Relaxed structures from a DFT study of these cases:
- an O vacancy with added F near the interface of amorphous Al2O3 on amorphous InGaZnO4
- an O vacancy near the interface of amorphous Al2O3 on amorphous InGaZnO4

They can include metastable forms and reference structures, such as a clean host or a free molecule. Learned potentials proposed many of the starting structures, and made any amorphous part.

A periodic cell (Al52FGa20In20O157Zn20, charge +1), relaxed in r2SCAN:
270
Lattice="11 0 0 0 11 0 0 0 25.6374" pbc="T T T"
O 7.59 9.484 0.226
O 0.294 9.919 0.245
Ga 8.309 3.755 0.328
In 2.588 3.953 0.506
Zn 6.977 0.257 0.709
Zn 3.578 0.542 0.703
O 5.716 7.184 0.659
Ga 5.706 5.3 1.084
O 8.979 5.333 1.101
In 3.591 7.515 1.089
O 1.405 7.723 1.145
In 9.425 9.094 1.06
O 5.875 3.233 1.182
In 10.96 6.149 1.188
O 3.853 5.387 1.332
O 9.1 2.665 1.617
O 3.353 9.814 1.608
O 3.104 2.209 1.652
Zn 0.004 2.897 1.655
O 0.422 0.973 1.752
Zn 1.476 9.648 1.851
O 0.941 4.478 2.19
O 5.827 0.295 2.361
O 9.645 7.551 2.544
O 8.788 10.617 2.455
Ga 5.798 2.127 2.583
O 6.402 5.563 2.872
Zn 8.45 5.824 2.956
Ga 10.363 0.314 3.088
O 4.302 7.702 3.099
Ga 2.846 2.035 3.446
Zn 8.854 2.892 3.513
O 0.393 9.737 3.497
In 4.273 9.886 3.504
O 1.044 6.723 3.718
O 7.162 2.104 3.83
O 4.596 2.7 3.898
Zn 4.98 4.712 3.97
Ga 1.336 4.88 3.983
Ga 10.731 7.992 3.983
In 7.371 10.933 4.132
O 2.914 0.375 4.177
O 9.357 4.564 4.263
Zn 2.868 7.129 4.271
In 6.036 7.332 4.297
O 1.629 3.014 4.364
O 10.1 1.477 4.489
O 6.024 9.399 4.48
O 3.201 5.2 4.58
O 7.932 6.913 5.005
Zn 1.592 10.207 5.03
O 2.945 8.846 5.124
Ga 5.718 2.445 5.504
O 6.166 4.255 5.533
O 8.76 10.073 5.476
Zn 0.119 2.956 5.651
O 10.654 8.144 5.786
O 6.592 0.917 5.948
O 0.843 4.912 5.911
In 8.271 5.006 5.96
O 5.054 6.838 6.128
In 2.788 4.068 6.398
In 9.754 0.557 6.483
O 4.145 2.358 6.596
In 8.658 8.255 6.593
Zn 0.276 6.54 6.735
O 0.811 10.768 6.72
In 3.865 8.303 6.927
O 9.719 2.64 7.03
Zn 2.741 0.943 7.067
O 1.495 2.526 7.164
O 4.136 10.41 7.297
Zn 5.64 5.397 7.359
O 9.392 6.317 7.39
O 1.734 7.688 7.598
In 6.334 10.838 7.663
O 7.417 4.44 7.791
O 7.022 8.833 7.79
Ga 0.792 9.295 7.858
O 8.414 0.433 8.145
O 3.989 4.529 8.064
In 8.066 2.567 8.505
Ga 4.387 2.717 8.56
O 10.092 9.071 8.594
O 6.056 1.89 8.653
In 0.227 3.054 8.761
Zn 8.518 5.529 9.014
O 4.172 8.338 9.041
O 3.303 1.173 9.105
Ga 3.85 10.236 9.201
O 5.914 6.119 9.257
O 1.927 9.773 9.321
O 10.906 1.155 9.576
O 9.43 3.83 9.633
Zn 2.235 7.633 9.564
In 6.278 8.158 9.628
O 5.667 10.398 9.822
O 1.667 3.897 9.982
In 9.324 10.94 9.988
Zn 1.615 0.528 10.077
Ga 9.96 7.919 10.09
O 8.293 7.088 10.199
Ga 4.648 5.28 10.279
O 0.46 6.946 10.339
O 4.503 3.411 10.394
Zn 6.091 1.289 10.548
O 8.045 1.531 10.598
O 3.168 6.411 10.74
Ga 2.836 3.002 11.182
O 9.731 9.369 11.283
In 1.192 5.358 11.53
O 2.16 1.378 11.682
In 9.219 2.884 11.664
O 3.377 9.342 11.812
Zn 7.477 6.306 11.897
Ga 4.211 7.503 11.947
O 5.402 5.921 11.98
O 5.896 8.473 11.957
O 5.236 1.189 12.242
O 10.957 3.71 12.248
O 8.075 4.542 12.324
Zn 5.02 10.301 12.325
O 2.762 4.232 12.524
O 10.088 1.102 12.761
Ga 0.924 1.226 13.021
Ga 9.785 8.891 13.065
O 8.288 7.711 13.205
Ga 2.292 9.116 13.31
Zn 4.26 4.949 13.394
O 0.548 8.28 13.396
O 3.276 7.337 13.504
O 0.631 5.647 13.599
Ga 5.892 1.996 13.707
Ga 6.687 8.433 13.759
O 7.76 2.278 13.879
O 5.74 3.816 13.925
Al 7.525 4.099 13.908
O 1.513 10.733 13.915
Al 0.242 4.009 13.996
O 6.262 10.188 14.069
O 1.08 2.504 14.283
Al 0.662 6.995 14.631
O 9.475 9.897 14.552
In 9.262 0.998 14.743
F 9.522 3.926 14.719
O 7.451 5.519 15.003
O 3.106 9.223 15.101
O 5.748 7.587 15.222
O 4.118 5.687 15.35
Al 3.644 7.503 15.323
O 5.308 1.434 15.398
O 10.198 7.219 15.566
O 1.972 6.772 15.746
Al 1.934 10.421 15.658
Al 6.178 10.909 15.681
Al 5.815 5.688 15.832
O 3.059 3.394 15.861
O 0.639 4.253 16.009
Al 8.63 6.479 16.012
Al 9.827 8.955 16.02
Al 1.398 2.499 16.053
Al 2.456 5.05 16.09
O 7.83 0.274 16.222
O 2.222 0.981 16.327
O 10.489 1.913 16.294
O 8.19 8.232 16.339
Al 4.585 2.748 16.431
O 0.444 9.658 16.386
Al 9.858 3.548 16.736
O 5.759 4.081 16.754
O 5.524 9.732 16.8
Al 6.521 8.211 16.93
O 8.954 5.107 17.109
O 8.108 2.789 17.2
O 6.692 6.367 17.342
O 3.97 7.644 17.295
Al 7.306 4.303 17.593
O 2.719 10.142 17.703
Al 7.919 1.135 17.768
O 4.281 1.926 17.947
O 2.514 5.2 17.86
Al 4.185 9.294 17.857
O 1.5 2.571 18.066
Al 0.974 9.571 18.106
Al 2.623 1.035 18.163
Al 2.745 6.865 18.347
O 10.306 3.482 18.529
O 6.499 0.532 18.637
O 1.376 7.925 18.56
O 10.205 9.084 18.615
Al 1.188 4.296 18.691
O 6.766 8.483 18.705
O 9.352 0.814 18.756
Al 10.908 1.79 18.783
O 0.881 0.205 18.866
O 0.122 5.713 18.908
Al 7.223 6.772 19.138
O 7.507 4.712 19.307
Al 9.462 5.024 19.267
O 8.959 6.806 19.322
Al 10.71 7.418 19.292
Al 5.124 1.499 19.483
O 4.566 9.327 19.632
Al 9.496 10.302 19.685
Al 6.395 9.954 19.792
O 3.334 0.869 19.906
O 3.474 6.725 19.954
O 5.965 6.362 20.326
O 1.912 4.227 20.371
O 0.472 1.915 20.515
O 6.006 2.788 20.458
O 8.001 10.181 20.518
Al 4.867 7.745 20.748
Al 1.008 0.182 20.762
Al 6.167 4.605 20.794
O 5.576 0.335 20.875
O 2.078 9.733 20.858
O 9.793 4.685 20.98
O 0.122 7.454 21.019
Al 3.774 10.447 20.967
Al 2.977 5.472 21.085
O 10.455 10.39 21.116
O 6.231 8.754 21.446
Al 1.339 3.001 21.53
O 4.402 4.561 21.644
Al 6.613 1.641 21.832
Al 1.677 8.162 21.794
Al 0.079 5.774 21.855
O 3.642 8.244 22.011
Al 7.603 9.606 22.146
O 1.854 6.28 22.178
O 8.278 2.333 22.265
O 7.201 4.855 22.302
Al 8.875 4.185 22.419
O 2.727 2.446 22.528
O 1.038 0.45 22.566
O 0.485 3.996 22.67
O 3.892 10.921 22.775
Al 4.171 3.37 22.939
Al 10.622 10.239 22.903
O 6.992 0.091 23.009
O 9.073 9.074 23.003
O 5.633 2.394 23.138
O 9.798 5.935 23.115
Al 2.505 0.845 23.339
O 0.777 8.846 23.288
O 5.036 6.427 23.594
Al 4.163 7.902 23.644
Al 6.593 5.758 23.716
Al 9.292 7.461 23.784
Al 5.369 10.822 23.768
Al 8.727 1.725 23.889
O 10.02 0.534 24.201
O 9.332 3.54 24.213
O 7.591 7.164 24.201
O 5.381 9.113 24.256
Al 0.115 3.949 24.358
O 4.085 3.482 24.703
O 2.846 8.046 24.774
O 2.174 0.539 24.997
Al 5.736 2.644 25.035
Al 1.062 8.393 25.029
O 6.713 4.605 25.098
O 5.218 0.811 25.247
O 7.523 1.95 25.194
O 1.01 5.166 25.234
O 10.28 7.668 25.247
Al 6.578 8.222 25.215
O 0.606 2.585 25.358
Al 0.465 0.752 25.521

A periodic cell (Al52FGa20In20O157Zn20, charge +1), relaxed in HSE06:
270
Lattice="11 0 0 0 11 0 0 0 25.6374" pbc="T T T"
O 7.575 9.46 0.239
O 0.266 9.905 0.227
Ga 8.305 3.743 0.3
In 2.591 3.962 0.482
O 5.694 7.187 0.633
Zn 6.919 0.228 0.67
Zn 3.546 0.562 0.684
Ga 5.693 5.309 1.062
O 8.979 5.323 1.067
In 10.951 6.133 1.148
In 3.582 7.52 1.075
O 1.395 7.71 1.13
In 9.41 9.079 1.052
O 5.849 3.235 1.172
O 3.841 5.396 1.304
O 3.071 2.231 1.645
O 9.091 2.685 1.618
Zn 0.004 2.897 1.619
O 3.341 9.831 1.605
O 0.396 0.962 1.725
Zn 1.462 9.654 1.814
O 0.916 4.495 2.196
O 5.828 0.31 2.352
O 9.66 7.537 2.527
O 8.798 10.577 2.485
Ga 5.812 2.134 2.573
O 6.391 5.588 2.853
Zn 8.446 5.806 2.911
Ga 10.361 0.311 3.075
O 4.303 7.718 3.076
Ga 2.858 2.055 3.441
Zn 8.86 2.886 3.516
O 0.406 9.742 3.481
In 4.271 9.905 3.477
O 1.077 6.736 3.746
O 7.161 2.102 3.834
O 4.611 2.708 3.889
Ga 10.753 7.994 3.949
Zn 4.994 4.714 3.965
Ga 1.365 4.895 3.976
In 7.37 10.94 4.125
O 2.934 0.399 4.173
O 9.316 4.578 4.26
Zn 2.896 7.144 4.277
In 6.03 7.36 4.27
O 1.647 3.036 4.357
O 6.021 9.417 4.436
O 10.116 1.478 4.48
O 3.222 5.208 4.598
O 7.898 6.945 5.015
Zn 1.604 10.22 5.004
O 2.975 8.876 5.111
Ga 5.735 2.46 5.494
O 6.176 4.271 5.533
O 8.728 10.114 5.509
Zn 0.152 2.971 5.654
O 10.631 8.165 5.745
O 0.874 4.932 5.917
In 8.261 5.053 5.941
O 6.588 0.93 5.95
O 5.061 6.889 6.113
In 2.809 4.097 6.415
In 9.766 0.575 6.475
O 4.179 2.399 6.611
In 8.65 8.275 6.556
Zn 0.291 6.582 6.696
O 0.817 10.79 6.696
In 3.89 8.36 6.905
O 9.769 2.632 7.048
Zn 2.783 0.983 7.056
O 1.533 2.548 7.161
Zn 5.66 5.438 7.336
O 4.173 10.456 7.285
O 9.403 6.362 7.362
O 1.756 7.753 7.565
In 6.399 10.866 7.667
O 7.455 4.466 7.777
O 7.069 8.865 7.816
Ga 0.809 9.343 7.85
O 4.037 4.551 8.069
O 8.447 0.487 8.159
In 8.108 2.611 8.522
Ga 4.442 2.742 8.565
O 10.113 9.152 8.59
O 6.106 1.93 8.69
In 0.256 3.034 8.757
Zn 8.581 5.553 8.982
O 4.199 8.386 9.021
O 3.341 1.215 9.136
O 5.912 6.169 9.239
Ga 3.905 10.293 9.165
O 1.98 9.814 9.296
Zn 2.299 7.738 9.532
O 10.97 1.158 9.588
O 9.487 3.859 9.628
In 6.293 8.184 9.635
O 1.789 3.938 9.847
O 5.711 10.417 9.792
In 9.365 10.99 9.986
Zn 1.657 0.514 10.126
Ga 9.922 7.99 10.05
Ga 4.649 5.308 10.225
O 0.455 7.048 10.205
O 8.31 7.084 10.205
O 4.5 3.452 10.412
Zn 6.179 1.264 10.576
O 8.126 1.582 10.616
O 3.141 6.418 10.721
Ga 2.835 2.978 11.103
In 1.172 5.454 11.24
O 9.723 9.403 11.279
O 2.175 1.385 11.732
In 9.305 2.907 11.734
O 0.21 3.614 11.907
O 5.38 5.901 11.948
Zn 7.518 6.255 11.931
O 5.868 8.468 11.947
O 3.344 9.311 11.875
Ga 4.21 7.497 11.963
O 5.272 1.179 12.243
O 8.213 4.54 12.431
Zn 4.968 10.303 12.401
O 2.732 4.133 12.587
O 10.132 1.153 12.806
Ga 0.949 1.132 13.091
Ga 9.764 8.868 13.055
O 8.253 7.728 13.17
Al 1.113 3.911 13.371
Zn 4.327 4.939 13.409
O 0.664 5.562 13.435
O 0.513 8.195 13.377
Ga 2.257 9.027 13.361
O 3.289 7.268 13.511
Ga 5.927 2.005 13.705
Ga 6.658 8.414 13.77
O 7.783 2.219 13.854
O 5.828 3.821 13.919
Al 7.661 4.062 14.031
O 1.494 10.654 13.966
O 6.22 10.164 14.083
O 1.112 2.501 14.307
O 9.485 9.887 14.536
Al 0.612 6.843 14.562
In 9.259 1.002 14.783
F 9.331 3.878 14.942
O 7.434 5.547 15.032
O 3.066 9.147 15.118
O 5.742 7.58 15.232
Al 3.615 7.44 15.343
O 5.301 1.432 15.383
O 4.13 5.651 15.374
O 10.165 7.144 15.505
O 1.931 6.663 15.678
Al 1.933 10.364 15.729
Al 6.156 10.902 15.69
O 3.042 3.376 15.862
Al 5.821 5.678 15.868
Al 9.839 8.894 15.968
Al 1.342 2.486 16.118
Al 8.615 6.436 16.065
O 7.807 0.254 16.223
Al 2.457 5.015 16.187
O 2.191 0.961 16.328
O 10.489 1.885 16.291
Al 4.572 2.727 16.442
O 0.683 4.217 16.414
O 8.213 8.205 16.361
O 0.421 9.599 16.41
Al 9.857 3.542 16.726
O 5.754 4.058 16.769
O 5.508 9.712 16.802
Al 6.534 8.207 16.939
O 8.083 2.742 17.236
O 8.913 5.085 17.192
O 3.922 7.623 17.293
O 6.665 6.376 17.362
Al 7.289 4.24 17.634
O 2.691 10.106 17.673
Al 7.907 1.094 17.784
O 4.268 1.887 17.943
O 2.581 5.197 17.928
Al 4.169 9.267 17.857
O 1.493 2.492 18.127
Al 0.936 9.527 18.135
Al 2.602 1 18.175
Al 2.746 6.857 18.401
Al 1.113 4.282 18.536
O 6.481 0.498 18.648
O 10.264 3.431 18.558
O 1.365 7.893 18.584
O 6.752 8.471 18.713
O 10.196 9.041 18.657
O 9.344 0.765 18.757
Al 10.892 1.76 18.818
O 0.862 0.155 18.892
O 0.076 5.7 18.87
Al 7.198 6.753 19.152
O 7.454 4.688 19.333
Al 9.437 4.998 19.256
Al 10.68 7.381 19.308
O 8.925 6.779 19.356
Al 5.102 1.456 19.485
O 4.548 9.3 19.63
Al 9.482 10.266 19.697
Al 6.377 9.931 19.803
O 3.337 0.811 19.896
O 3.468 6.729 19.996
O 1.843 4.235 20.323
O 5.947 6.35 20.346
O 0.446 1.863 20.548
O 5.97 2.761 20.458
O 7.984 10.162 20.523
Al 0.975 0.139 20.782
Al 6.139 4.585 20.791
Al 4.858 7.728 20.771
O 5.567 0.308 20.889
O 2.048 9.698 20.862
O 9.767 4.669 20.977
O 0.107 7.411 21.026
Al 3.748 10.394 20.976
Al 2.937 5.434 21.058
O 10.424 10.356 21.135
Al 1.317 3.006 21.482
O 6.216 8.747 21.453
O 4.367 4.534 21.633
Al 6.591 1.629 21.818
Al 0.07 5.736 21.843
Al 1.656 8.126 21.792
O 3.632 8.276 22.015
Al 7.589 9.598 22.148
O 1.849 6.261 22.175
O 8.248 2.324 22.253
O 7.172 4.834 22.305
Al 8.847 4.17 22.406
O 2.69 2.426 22.503
O 1.014 0.39 22.585
O 0.479 3.983 22.652
O 3.868 10.918 22.773
Al 4.143 3.335 22.915
Al 10.597 10.204 22.912
O 6.994 0.089 23.015
O 9.049 9.053 23.013
O 5.602 2.359 23.132
O 9.795 5.908 23.118
Al 2.474 0.833 23.326
O 0.746 8.801 23.287
O 5.034 6.454 23.573
Al 4.155 7.923 23.641
Al 6.574 5.754 23.704
Al 5.354 10.839 23.743
Al 9.288 7.438 23.774
Al 8.691 1.702 23.868
O 9.984 0.517 24.194
O 9.312 3.522 24.194
O 7.585 7.148 24.194
O 5.378 9.13 24.247
Al 0.095 3.931 24.331
O 4.066 3.47 24.679
O 2.841 8.055 24.776
O 2.146 0.541 24.987
Al 5.72 2.644 25.022
Al 1.047 8.379 25.02
O 6.691 4.605 25.093
O 5.201 0.809 25.238
O 7.504 1.954 25.185
O 1.003 5.126 25.227
O 10.265 7.652 25.246
Al 6.567 8.213 25.189
O 0.568 2.569 25.335
Al 0.432 0.743 25.493

A periodic cell (Al52FGa20In20O157Zn20, charge +1), relaxed in HSE06:
270
Lattice="11 0 0 0 11 0 0 0 25.6374" pbc="T T T"
O 7.577 9.472 0.216
O 0.261 9.913 0.225
Ga 8.299 3.759 0.31
In 2.587 3.961 0.492
O 5.691 7.196 0.626
Zn 6.929 0.237 0.672
Zn 3.553 0.554 0.682
In 9.405 9.082 1.047
Ga 5.687 5.316 1.063
O 8.981 5.333 1.075
In 3.576 7.527 1.062
O 1.391 7.718 1.114
O 5.854 3.235 1.169
In 10.953 6.142 1.156
O 3.836 5.405 1.29
O 3.067 2.221 1.638
O 9.084 2.687 1.611
Zn 10.993 2.892 1.621
O 3.335 9.82 1.59
O 0.391 0.962 1.727
Zn 1.456 9.653 1.819
O 0.919 4.482 2.183
O 5.808 0.301 2.329
O 9.649 7.544 2.516
O 8.788 10.584 2.467
Ga 5.802 2.124 2.566
O 6.376 5.583 2.85
Zn 8.434 5.813 2.924
Ga 10.354 0.303 3.076
O 4.289 7.712 3.069
Ga 2.844 2.035 3.435
Zn 8.844 2.876 3.513
O 0.394 9.734 3.48
In 4.258 9.89 3.472
O 1.052 6.723 3.704
O 7.154 2.076 3.817
O 4.597 2.687 3.878
Ga 10.737 7.986 3.946
Zn 4.983 4.697 3.964
Ga 1.346 4.882 3.966
O 2.905 0.369 4.146
In 7.363 10.926 4.121
O 9.298 4.565 4.257
Zn 2.872 7.128 4.252
In 6.007 7.347 4.278
O 1.637 3.019 4.357
O 6.012 9.405 4.42
O 10.105 1.468 4.477
O 3.203 5.196 4.568
O 7.886 6.925 4.994
Zn 1.59 10.197 5.018
O 2.95 8.843 5.113
Ga 5.704 2.433 5.494
O 6.158 4.24 5.521
O 8.732 10.089 5.487
Zn 0.125 2.963 5.654
O 10.617 8.136 5.74
O 6.575 0.909 5.939
O 0.848 4.92 5.888
In 8.23 5.032 5.938
O 5.048 6.859 6.116
In 2.783 4.061 6.377
In 9.752 0.554 6.471
In 8.637 8.251 6.548
O 4.142 2.357 6.585
Zn 0.264 6.556 6.704
O 0.801 10.76 6.71
In 3.853 8.314 6.911
O 9.736 2.612 7.037
Zn 2.751 0.958 7.072
O 1.497 2.541 7.167
O 4.148 10.412 7.275
Zn 5.619 5.407 7.36
O 9.374 6.334 7.356
O 1.718 7.714 7.594
In 6.356 10.841 7.653
O 7.422 4.447 7.77
O 7.046 8.843 7.787
Ga 0.802 9.324 7.888
O 3.977 4.52 8.022
O 8.422 0.448 8.142
In 8.072 2.576 8.491
Ga 4.398 2.732 8.556
O 10.116 9.1 8.633
O 6.069 1.909 8.66
In 0.227 3.032 8.766
Zn 8.54 5.533 8.987
O 4.179 8.347 9.01
O 3.321 1.18 9.096
Ga 3.871 10.246 9.163
O 5.902 6.127 9.265
O 1.96 9.789 9.325
O 10.935 1.145 9.593
O 9.429 3.818 9.619
Zn 2.24 7.633 9.556
In 6.27 8.158 9.6
O 5.681 10.392 9.782
O 1.63 3.912 9.992
In 9.347 10.943 9.968
Zn 1.651 0.534 10.103
Ga 9.959 7.936 10.11
O 8.303 7.085 10.194
Ga 4.659 5.303 10.323
O 4.473 3.444 10.379
O 0.46 6.963 10.364
Zn 6.131 1.255 10.544
O 8.081 1.523 10.598
O 3.183 6.443 10.747
Ga 2.816 3.036 11.176
O 9.713 9.385 11.297
In 1.171 5.372 11.542
O 2.155 1.415 11.701
In 9.218 2.894 11.666
Zn 7.491 6.311 11.898
O 3.362 9.351 11.86
O 5.403 5.939 12.001
Ga 4.203 7.525 11.969
O 5.879 8.487 11.962
O 5.274 1.188 12.241
O 10.933 3.743 12.259
O 8.06 4.532 12.33
Zn 4.993 10.313 12.375
O 2.755 4.273 12.506
O 10.096 1.144 12.803
Ga 0.931 1.243 13.05
Ga 9.768 8.902 13.076
O 8.27 7.728 13.207
Ga 2.272 9.114 13.342
Zn 4.246 4.965 13.409
O 0.528 8.289 13.426
O 3.272 7.339 13.525
O 0.625 5.658 13.613
Ga 5.887 2.005 13.717
Ga 6.668 8.436 13.762
O 7.747 2.289 13.905
O 5.727 3.823 13.932
Al 7.51 4.103 13.914
O 1.508 10.743 13.936
Al 0.229 4.022 14.003
O 6.239 10.184 14.091
O 1.095 2.538 14.291
O 9.459 9.91 14.562
F 9.522 3.941 14.731
Al 0.643 6.996 14.652
In 9.245 1.01 14.755
O 7.442 5.517 15.014
O 3.079 9.217 15.122
O 5.743 7.585 15.23
Al 3.624 7.5 15.34
O 5.292 1.439 15.401
O 4.107 5.69 15.369
O 10.173 7.22 15.577
Al 1.917 10.423 15.68
Al 6.163 10.917 15.695
Al 5.806 5.687 15.838
O 1.956 6.768 15.76
O 3.05 3.401 15.881
O 0.631 4.26 16.031
Al 8.604 6.485 16.037
Al 9.812 8.956 16.018
Al 1.387 2.511 16.064
Al 2.442 5.051 16.108
O 7.811 0.292 16.226
O 2.202 0.988 16.337
O 10.477 1.925 16.285
Al 4.575 2.753 16.441
O 8.177 8.241 16.352
O 0.424 9.657 16.396
Al 9.853 3.554 16.742
O 5.752 4.082 16.761
O 5.509 9.734 16.805
Al 6.503 8.213 16.931
O 8.946 5.108 17.121
O 8.104 2.796 17.213
O 6.695 6.367 17.337
O 3.954 7.647 17.3
Al 7.299 4.307 17.595
O 2.699 10.144 17.698
Al 7.908 1.144 17.773
O 2.497 5.205 17.873
Al 4.166 9.297 17.855
O 4.268 1.925 17.95
O 1.486 2.573 18.072
Al 0.956 9.571 18.113
Al 2.608 1.039 18.166
Al 2.727 6.869 18.351
O 10.301 3.488 18.533
O 6.488 0.537 18.638
O 1.361 7.928 18.567
O 10.196 9.086 18.623
Al 1.166 4.3 18.691
O 6.734 8.474 18.705
O 9.344 0.818 18.75
Al 10.899 1.794 18.784
O 0.867 0.207 18.867
O 0.105 5.718 18.914
Al 7.208 6.769 19.139
O 7.489 4.721 19.307
Al 9.447 5.032 19.262
O 8.943 6.81 19.316
Al 10.693 7.421 19.296
Al 5.11 1.494 19.482
O 4.547 9.334 19.626
Al 9.485 10.308 19.679
Al 6.377 9.953 19.789
O 3.324 0.863 19.9
O 3.467 6.727 19.951
O 5.952 6.362 20.328
O 1.897 4.233 20.369
O 0.465 1.917 20.512
O 5.987 2.792 20.453
O 7.987 10.178 20.501
Al 4.856 7.75 20.739
Al 0.988 0.184 20.76
Al 6.149 4.607 20.795
O 5.565 0.338 20.872
O 2.055 9.735 20.853
O 9.774 4.69 20.973
O 0.102 7.455 21.018
Al 3.752 10.44 20.959
Al 2.963 5.477 21.08
O 10.434 10.401 21.112
O 6.215 8.766 21.43
Al 1.326 3.007 21.523
O 4.382 4.561 21.643
Al 6.599 1.65 21.82
Al 0.063 5.774 21.843
Al 1.656 8.164 21.785
O 3.626 8.259 21.995
Al 7.589 9.614 22.13
O 1.837 6.288 22.163
O 8.258 2.344 22.253
O 7.182 4.856 22.301
Al 8.858 4.197 22.413
O 2.705 2.447 22.525
O 1.016 0.449 22.559
O 0.469 4.003 22.657
O 3.87 10.928 22.759
Al 4.156 3.362 22.928
Al 10.601 10.24 22.894
O 6.985 0.1 22.992
O 9.053 9.075 22.987
O 5.612 2.384 23.128
O 9.782 5.936 23.101
Al 2.481 0.844 23.327
O 0.755 8.847 23.276
O 5.03 6.455 23.571
Al 4.151 7.924 23.627
Al 6.575 5.766 23.708
Al 5.354 10.842 23.735
Al 9.28 7.464 23.765
Al 8.705 1.73 23.872
O 9.992 0.534 24.18
O 9.316 3.544 24.197
O 7.579 7.168 24.182
O 5.372 9.133 24.231
Al 0.099 3.937 24.341
O 4.073 3.483 24.688
O 2.833 8.06 24.756
O 2.146 0.533 24.98
Al 5.722 2.647 25.024
Al 1.042 8.396 25.011
O 6.696 4.619 25.095
O 5.199 0.815 25.223
O 7.506 1.96 25.177
O 1.002 5.135 25.228
O 10.265 7.666 25.228
Al 6.56 8.226 25.184
O 0.572 2.569 25.333
Al 0.436 0.745 25.498
